Relaxed structures from a DFT study of NH3 adsorbed on Rh(111) precovered with 1.9 (Cp) per nm²

They can include metastable forms and reference structures, such as a clean host or a free molecule. Learned potentials proposed many of the starting structures, and made any amorphous part.

A slab (C15H18NRh100), relaxed in rev-vdW-DF2 with the first 50 atoms held:
134
Lattice="13.4753 0 0 -6.7377 11.67 0 0 0 22.5" pbc="T T F"
Rh 0 1.556 6
Rh 2.695 1.556 6
Rh 5.39 1.556 6
Rh 8.085 1.556 6
Rh 10.78 1.556 6
Rh -1.347 3.89 6
Rh 1.348 3.89 6
Rh 4.043 3.89 6
Rh 6.738 3.89 6
Rh 9.433 3.89 6
Rh -2.695 6.224 6
Rh 0 6.224 6
Rh 2.695 6.224 6
Rh 5.39 6.224 6
Rh 8.085 6.224 6
Rh -4.043 8.558 6
Rh -1.347 8.558 6
Rh 1.348 8.558 6
Rh 4.043 8.558 6
Rh 6.738 8.558 6
Rh -5.39 10.892 6
Rh -2.695 10.892 6
Rh 0 10.892 6
Rh 2.695 10.892 6
Rh 5.39 10.892 6
Rh 1.348 0.778 8.2
Rh 4.043 0.778 8.2
Rh 6.738 0.778 8.2
Rh 9.433 0.778 8.2
Rh 12.128 0.778 8.2
Rh 0 3.112 8.2
Rh 2.695 3.112 8.2
Rh 5.39 3.112 8.2
Rh 8.085 3.112 8.2
Rh 10.78 3.112 8.2
Rh -1.347 5.446 8.2
Rh 1.348 5.446 8.2
Rh 4.043 5.446 8.2
Rh 6.738 5.446 8.2
Rh 9.433 5.446 8.2
Rh -2.695 7.78 8.2
Rh 0 7.78 8.2
Rh 2.695 7.78 8.2
Rh 5.39 7.78 8.2
Rh 8.085 7.78 8.2
Rh -4.043 10.114 8.2
Rh -1.347 10.114 8.2
Rh 1.348 10.114 8.2
Rh 4.043 10.114 8.2
Rh 6.738 10.114 8.2
Rh 8.087 0.002 10.346
Rh -1.349 7 10.346
Rh 4.046 7 10.345
Rh 2.693 0.002 10.385
Rh 5.382 0.008 10.379
Rh 10.787 0.012 10.383
Rh 1.355 2.325 10.364
Rh 4.044 2.331 10.374
Rh 6.727 2.326 10.373
Rh 9.441 2.335 10.373
Rh 12.124 2.336 10.383
Rh -0.007 4.656 10.383
Rh 2.706 4.658 10.371
Rh 5.384 4.663 10.373
Rh 8.084 4.669 10.37
Rh 10.783 4.66 10.373
Rh -4.041 7.015 10.373
Rh 1.347 7.002 10.373
Rh 6.739 7.01 10.374
Rh -5.387 9.336 10.374
Rh -2.706 9.339 10.379
Rh 0.007 9.332 10.371
Rh 2.695 9.336 10.373
Rh 5.404 9.331 10.371
Rh -6.726 11.667 10.364
Rh 0.022 1.543 12.51
Rh 8.075 1.526 12.511
Rh 1.342 3.913 12.502
Rh 6.763 3.903 12.502
Rh -2.674 6.247 12.511
Rh 0.003 6.231 12.518
Rh 2.705 6.233 12.514
Rh 5.371 6.235 12.519
Rh 8.086 6.196 12.502
Rh -1.336 8.546 12.518
Rh 4.04 8.544 12.514
Rh -2.665 10.875 12.504
Rh 0.016 10.888 12.517
Rh 2.691 10.885 12.518
Rh 5.367 10.885 12.502
Rh 2.686 1.562 12.606
Rh 9.425 3.894 12.594
Rh 1.35 8.556 12.634
Rh -5.4 10.897 12.606
Rh 5.405 1.543 12.704
Rh 10.777 1.527 12.707
Rh -1.324 3.907 12.708
Rh 4.045 3.915 12.701
Rh 6.717 8.543 12.701
Rh -4.024 8.552 12.703
C 3.187 1.862 14.641
C 9.923 3.606 14.634
C -5.408 10.313 14.641
C 4.546 1.277 14.7
C 11.509 1.837 14.73
C 10.104 2.139 14.699
C 5.516 2.338 14.727
C -1.228 3.118 14.73
C 3.377 3.328 14.7
C 4.784 3.622 14.727
C -2.193 4.183 14.7
C 7.341 8.05 14.727
C 8.819 8.058 14.727
C -4.222 9.428 14.7
C 6.893 9.416 14.7
N 1.364 8.55 14.775
H 4.734 0.272 15.082
H 11.934 0.92 15.141
H 9.326 1.469 15.071
H 6.524 2.244 15.133
H -0.221 3.209 15.142
H 2.603 4.003 15.071
H 5.217 4.541 15.124
H -2.002 5.192 15.071
H -4.071 7.231 15.132
H 6.762 7.216 15.124
H 0.545 8.038 15.117
H 2.22 8.092 15.104
H 1.336 9.515 15.116
H 5.921 9.748 15.071
H -3.257 9.767 15.082
H 2.372 1.407 15.214
H 9.1 4.08 15.181
H -5.42 11.246 15.214

A slab (C15H18NRh100), relaxed in rev-vdW-DF2 with the first 50 atoms held:
134
Lattice="13.4753 0 0 -6.7377 11.67 0 0 0 22.5" pbc="T T F"
Rh 0 1.556 6
Rh 2.695 1.556 6
Rh 5.39 1.556 6
Rh 8.085 1.556 6
Rh 10.78 1.556 6
Rh -1.347 3.89 6
Rh 1.348 3.89 6
Rh 4.043 3.89 6
Rh 6.738 3.89 6
Rh 9.433 3.89 6
Rh -2.695 6.224 6
Rh 0 6.224 6
Rh 2.695 6.224 6
Rh 5.39 6.224 6
Rh 8.085 6.224 6
Rh -4.043 8.558 6
Rh -1.347 8.558 6
Rh 1.348 8.558 6
Rh 4.043 8.558 6
Rh 6.738 8.558 6
Rh -5.39 10.892 6
Rh -2.695 10.892 6
Rh 0 10.892 6
Rh 2.695 10.892 6
Rh 5.39 10.892 6
Rh 1.348 0.778 8.2
Rh 4.043 0.778 8.2
Rh 6.738 0.778 8.2
Rh 9.433 0.778 8.2
Rh 12.128 0.778 8.2
Rh 0 3.112 8.2
Rh 2.695 3.112 8.2
Rh 5.39 3.112 8.2
Rh 8.085 3.112 8.2
Rh 10.78 3.112 8.2
Rh -1.347 5.446 8.2
Rh 1.348 5.446 8.2
Rh 4.043 5.446 8.2
Rh 6.738 5.446 8.2
Rh 9.433 5.446 8.2
Rh -2.695 7.78 8.2
Rh 0 7.78 8.2
Rh 2.695 7.78 8.2
Rh 5.39 7.78 8.2
Rh 8.085 7.78 8.2
Rh -4.043 10.114 8.2
Rh -1.347 10.114 8.2
Rh 1.348 10.114 8.2
Rh 4.043 10.114 8.2
Rh 6.738 10.114 8.2
Rh 8.085 0.002 10.343
Rh 4.045 6.997 10.348
Rh 0.004 0.018 10.376
Rh 2.694 0.011 10.363
Rh 5.388 0.011 10.374
Rh 10.78 0.017 10.37
Rh -1.346 2.335 10.377
Rh 1.346 2.326 10.394
Rh 4.043 2.331 10.374
Rh 6.729 2.332 10.372
Rh 9.445 2.336 10.373
Rh -2.69 4.671 10.38
Rh -0.003 4.658 10.368
Rh 2.699 4.653 10.377
Rh 5.377 4.658 10.369
Rh 8.082 4.674 10.384
Rh -4.044 7.002 10.374
Rh -1.358 6.995 10.363
Rh 1.341 7 10.378
Rh 6.751 6.989 10.37
Rh -5.375 9.337 10.373
Rh -2.707 9.338 10.38
Rh -0.001 9.326 10.372
Rh 2.687 9.335 10.369
Rh 5.399 9.343 10.36
Rh 8.084 1.527 12.513
Rh 1.348 3.925 12.502
Rh 6.744 3.898 12.505
Rh 9.401 3.872 12.499
Rh -0.006 6.224 12.521
Rh 2.705 6.237 12.518
Rh 5.37 6.239 12.514
Rh -1.329 8.571 12.508
Rh 4.05 8.556 12.516
Rh 6.707 8.573 12.506
Rh -5.384 10.899 12.513
Rh -2.692 10.879 12.51
Rh 0.013 10.893 12.513
Rh 2.682 10.887 12.513
Rh 5.383 10.859 12.506
Rh 2.7 1.544 12.605
Rh -1.348 3.903 12.605
Rh -2.685 6.234 12.604
Rh 1.352 8.556 12.631
Rh 0.002 1.549 12.699
Rh 5.41 1.539 12.695
Rh 10.752 1.542 12.699
Rh 4.041 3.911 12.709
Rh 8.067 6.215 12.7
Rh -4.044 8.583 12.7
C 3.22 1.829 14.643
C -1.393 3.313 14.639
C -3.195 6.538 14.64
C 11.364 1.049 14.725
C 12.841 1.062 14.727
C 4.58 1.252 14.698
C 5.546 2.315 14.724
C -0.208 2.434 14.697
C 10.909 2.413 14.696
C 3.404 3.298 14.706
C 4.811 3.596 14.728
C 8.924 5.946 14.697
C 7.949 7.003 14.724
C -3.393 8.003 14.7
C 8.675 8.289 14.724
N 1.379 8.555 14.774
H -0.046 0.236 15.131
H 4.769 0.242 15.067
H 10.789 0.211 15.119
H 6.56 2.221 15.115
H 9.937 2.737 15.073
H 0.745 2.789 15.085
H 2.64 3.976 15.091
H 5.24 4.515 15.131
H 8.741 4.94 15.079
H 6.938 6.908 15.123
H 0.693 7.88 15.124
H 2.316 8.289 15.094
H -2.624 8.68 15.078
H -5.242 9.206 15.119
H 1.151 9.493 15.118
H 2.417 1.348 15.214
H -1.391 4.247 15.212
H -2.38 6.087 15.216

A slab (C15H18NRh100), relaxed in rev-vdW-DF2 with the first 50 atoms held:
134
Lattice="13.4753 0 0 -6.7377 11.67 0 0 0 22.5" pbc="T T F"
Rh 0 1.556 6
Rh 2.695 1.556 6
Rh 5.39 1.556 6
Rh 8.085 1.556 6
Rh 10.78 1.556 6
Rh -1.347 3.89 6
Rh 1.348 3.89 6
Rh 4.043 3.89 6
Rh 6.738 3.89 6
Rh 9.433 3.89 6
Rh -2.695 6.224 6
Rh 0 6.224 6
Rh 2.695 6.224 6
Rh 5.39 6.224 6
Rh 8.085 6.224 6
Rh -4.043 8.558 6
Rh -1.347 8.558 6
Rh 1.348 8.558 6
Rh 4.043 8.558 6
Rh 6.738 8.558 6
Rh -5.39 10.892 6
Rh -2.695 10.892 6
Rh 0 10.892 6
Rh 2.695 10.892 6
Rh 5.39 10.892 6
Rh 1.348 0.778 8.2
Rh 4.043 0.778 8.2
Rh 6.738 0.778 8.2
Rh 9.433 0.778 8.2
Rh 12.128 0.778 8.2
Rh 0 3.112 8.2
Rh 2.695 3.112 8.2
Rh 5.39 3.112 8.2
Rh 8.085 3.112 8.2
Rh 10.78 3.112 8.2
Rh -1.347 5.446 8.2
Rh 1.348 5.446 8.2
Rh 4.043 5.446 8.2
Rh 6.738 5.446 8.2
Rh 9.433 5.446 8.2
Rh -2.695 7.78 8.2
Rh 0 7.78 8.2
Rh 2.695 7.78 8.2
Rh 5.39 7.78 8.2
Rh 8.085 7.78 8.2
Rh -4.043 10.114 8.2
Rh -1.347 10.114 8.2
Rh 1.348 10.114 8.2
Rh 4.043 10.114 8.2
Rh 6.738 10.114 8.2
Rh 2.692 -0.001 10.349
Rh 8.087 0.006 10.347
Rh -1.35 7 10.346
Rh 0 0.005 10.366
Rh 5.388 0.014 10.377
Rh 10.782 0.01 10.374
Rh 1.343 2.332 10.366
Rh 4.052 2.336 10.372
Rh 6.733 2.345 10.383
Rh 9.441 2.332 10.375
Rh 12.125 2.336 10.371
Rh -2.689 4.662 10.372
Rh -0.011 4.663 10.378
Rh 2.691 4.661 10.361
Rh 5.397 4.663 10.375
Rh 8.076 4.665 10.403
Rh 1.348 7.005 10.373
Rh 4.051 6.999 10.351
Rh 6.746 7.004 10.376
Rh 9.425 7.001 10.379
Rh -2.705 9.331 10.377
Rh 0.005 9.335 10.367
Rh 2.695 9.336 10.372
Rh 5.406 9.337 10.381
Rh 8.087 9.326 10.376
Rh 2.677 1.539 12.513
Rh 8.1 1.523 12.51
Rh 1.369 3.91 12.505
Rh 9.426 3.908 12.5
Rh -2.658 6.232 12.511
Rh -0.001 6.237 12.521
Rh 2.699 6.223 12.513
Rh 5.357 6.244 12.511
Rh -1.34 8.559 12.512
Rh 4.036 8.556 12.515
Rh -5.381 10.922 12.512
Rh -2.683 10.892 12.513
Rh 0.003 10.885 12.51
Rh 2.683 10.892 12.517
Rh 5.375 10.874 12.503
Rh 0.016 1.554 12.592
Rh 4.023 3.894 12.588
Rh 8.099 6.233 12.597
Rh 1.349 8.558 12.631
Rh 5.388 1.525 12.704
Rh 10.773 1.541 12.706
Rh -1.336 3.909 12.711
Rh 6.747 3.898 12.701
Rh -4.008 8.578 12.699
Rh 6.719 8.575 12.711
C -0.45 1.836 14.633
C 4.479 3.57 14.63
C 8.11 6.826 14.64
C 11.674 1.24 14.693
C 6.103 1.842 14.732
C 4.692 2.11 14.697
C 10.695 2.292 14.737
C 6.813 3.14 14.728
C -0.65 3.301 14.7
C -2.06 3.582 14.74
C 5.821 4.178 14.69
C -4.184 7.712 14.698
C 6.933 7.722 14.706
C -4.618 9.082 14.723
C 7.379 9.088 14.726
N 1.349 8.556 14.773
H 11.497 0.226 15.058
H 6.549 0.932 15.136
H 3.927 1.423 15.065
H 0.121 3.977 15.072
H 5.977 5.187 15.069
H -3.214 7.371 15.062
H 5.962 7.402 15.09
H 1.845 7.725 15.109
H 0.382 8.54 15.111
H 1.82 9.4 15.112
H -4.03 9.909 15.121
H 6.802 9.919 15.134
H 0.379 1.373 15.181
H 9.696 2.176 15.159
H 7.808 3.262 15.158
H 3.642 4.03 15.167
H -2.496 4.494 15.151
H 8.12 5.886 15.204

A slab (C15H18NRh100), relaxed in rev-vdW-DF2 with the first 50 atoms held:
134
Lattice="13.4753 0 0 -6.7377 11.67 0 0 0 22.5" pbc="T T F"
Rh 0 1.556 6
Rh 2.695 1.556 6
Rh 5.39 1.556 6
Rh 8.085 1.556 6
Rh 10.78 1.556 6
Rh -1.347 3.89 6
Rh 1.348 3.89 6
Rh 4.043 3.89 6
Rh 6.738 3.89 6
Rh 9.433 3.89 6
Rh -2.695 6.224 6
Rh 0 6.224 6
Rh 2.695 6.224 6
Rh 5.39 6.224 6
Rh 8.085 6.224 6
Rh -4.043 8.558 6
Rh -1.347 8.558 6
Rh 1.348 8.558 6
Rh 4.043 8.558 6
Rh 6.738 8.558 6
Rh -5.39 10.892 6
Rh -2.695 10.892 6
Rh 0 10.892 6
Rh 2.695 10.892 6
Rh 5.39 10.892 6
Rh 1.348 0.778 8.2
Rh 4.043 0.778 8.2
Rh 6.738 0.778 8.2
Rh 9.433 0.778 8.2
Rh 12.128 0.778 8.2
Rh 0 3.112 8.2
Rh 2.695 3.112 8.2
Rh 5.39 3.112 8.2
Rh 8.085 3.112 8.2
Rh 10.78 3.112 8.2
Rh -1.347 5.446 8.2
Rh 1.348 5.446 8.2
Rh 4.043 5.446 8.2
Rh 6.738 5.446 8.2
Rh 9.433 5.446 8.2
Rh -2.695 7.78 8.2
Rh 0 7.78 8.2
Rh 2.695 7.78 8.2
Rh 5.39 7.78 8.2
Rh 8.085 7.78 8.2
Rh -4.043 10.114 8.2
Rh -1.347 10.114 8.2
Rh 1.348 10.114 8.2
Rh 4.043 10.114 8.2
Rh 6.738 10.114 8.2
Rh 8.085 0.003 10.344
Rh -1.346 6.997 10.347
Rh -0.001 0.012 10.362
Rh 2.69 0.018 10.374
Rh 5.386 0.017 10.37
Rh 10.781 0.011 10.376
Rh -1.347 2.334 10.376
Rh 1.351 2.324 10.393
Rh 4.043 2.336 10.377
Rh 6.727 2.338 10.378
Rh 9.443 2.33 10.37
Rh -2.682 4.658 10.368
Rh -0.004 4.656 10.38
Rh 2.699 4.656 10.363
Rh 5.382 4.675 10.392
Rh 8.082 4.669 10.373
Rh 1.356 7.001 10.378
Rh 4.06 6.99 10.372
Rh 6.736 7.002 10.374
Rh 9.424 6.994 10.363
Rh -2.702 9.345 10.357
Rh 0.009 9.334 10.367
Rh 2.699 9.328 10.379
Rh 5.402 9.335 10.374
Rh 8.071 9.339 10.378
Rh 8.081 1.53 12.514
Rh 1.345 3.925 12.502
Rh 6.764 3.875 12.5
Rh 9.417 3.903 12.503
Rh -2.682 6.244 12.514
Rh -0.012 6.237 12.521
Rh 2.692 6.218 12.515
Rh -4.013 8.577 12.51
Rh -1.36 8.556 12.515
Rh 4.022 8.569 12.504
Rh -5.403 10.9 12.518
Rh -2.695 10.861 12.506
Rh 0.008 10.888 12.508
Rh 2.679 10.892 12.517
Rh 5.383 10.88 12.506
Rh -0.013 1.543 12.603
Rh 4.034 3.897 12.61
Rh 8.111 6.227 12.592
Rh 1.339 8.557 12.628
Rh 2.683 1.546 12.7
Rh 5.41 1.542 12.697
Rh 10.752 1.539 12.7
Rh -1.35 3.912 12.704
Rh 5.391 6.227 12.713
Rh 6.749 8.584 12.701
C -0.536 1.83 14.641
C 4.076 3.296 14.643
C 7.669 6.552 14.633
C 3.31 1.046 14.726
C 4.786 1.028 14.723
C 11.574 1.263 14.7
C 10.616 2.334 14.724
C 2.889 2.42 14.7
C 5.247 2.389 14.698
C -0.711 3.301 14.7
C 11.36 3.609 14.725
C 6.322 5.953 14.699
C 5.338 7 14.744
C 7.465 8.016 14.692
C 6.055 8.292 14.74
N 1.284 8.56 14.773
H 2.719 0.219 15.125
H 5.361 0.186 15.112
H 11.378 0.257 15.075
H 9.6 2.249 15.114
H 6.223 2.7 15.077
H 1.937 2.776 15.088
H 0.058 3.974 15.082
H -2.537 4.533 15.124
H 6.163 4.946 15.082
H 1.668 7.679 15.128
H 0.309 8.649 15.075
H 8.238 8.697 15.053
H 5.615 9.206 15.141
H 1.829 9.349 15.132
H 0.262 1.346 15.216
H 4.073 4.229 15.219
H 8.5 6.094 15.182
H 4.339 6.889 15.169
